Relaxed crystal structures

CuScSe2 (C2/m), relaxed in r2SCAN:
{"group": "C2/m", "cell": {"a": 14.426, "b": 3.897, "c": 6.72, "beta": 118.47}, "sites": [["Cu", "4i", 0.0609, 0, 0.2249], ["Sc", "4i", 0.2571, 0, 0.7487], ["Se", "4i", 0.8699, 0, 0.0445], ["Se", "4i", 0.3733, 0, 0.5335]]}

YCuSe2 (C2/m), relaxed in r2SCAN:
{"group": "C2/m", "cell": {"a": 14.802, "b": 4.07, "c": 7.086, "beta": 119.73}, "sites": [["Cu", "4i", 0.0645, 0, 0.2234], ["Y", "4i", 0.2497, 0, 0.7445], ["Se", "4i", 0.8735, 0, 0.0422], ["Se", "4i", 0.3805, 0, 0.5548]]}

YCuSe2 (P2/m), relaxed in r2SCAN:
{"group": "P2/m", "cell": {"a": 7.049, "b": 4.07, "c": 6.447, "beta": 91.15}, "sites": [["Cu", "2m", 0.1609, 0, 0.1341], ["Y", "1g", 0.5, 0, 0.5], ["Y", "1f", 0, 0.5, 0.5], ["Se", "2m", 0.1715, 0, 0.7534], ["Se", "2n", 0.6708, 0.5, 0.7557]]}
